Relaxed surfaces of YZr4Se10K6 (R-3m)

Miller indices refer to the conventional cell with roughly a = 4.0 Å, c = 126.2 Å. A slab's termination, or an adsorbate's site, needn't be the most stable one. Unless it was free, the lattice is the bulk crystal's, which may come from another functional.

A (0001) slab (6 K, 10 Se, 1 Y and 4 Zr atoms), relaxed in r2SCAN+rVV10:
21
Lattice="3.9538 0 0 -1.9769 3.4241 0 0 0 53.6383" pbc="T T F"
K 0 0 7.767
Se 0 2.283 9.957
Zr 1.977 1.141 11.519
Se 0 0 13.075
K 0 2.283 15.312
Se 1.977 1.141 17.554
Zr 0 0 19.109
Se 0 2.283 20.663
K 1.977 1.141 22.906
Se 0 0 25.158
Y 0 2.283 26.819
Se 1.977 1.141 28.481
K 0 0 30.732
Se 0 2.283 32.976
Zr 1.977 1.141 34.529
Se 0 0 36.084
K 0 2.283 38.326
Se 1.977 1.141 40.563
Zr 0 0 42.119
Se 0 2.283 43.682
K 1.977 1.141 45.871
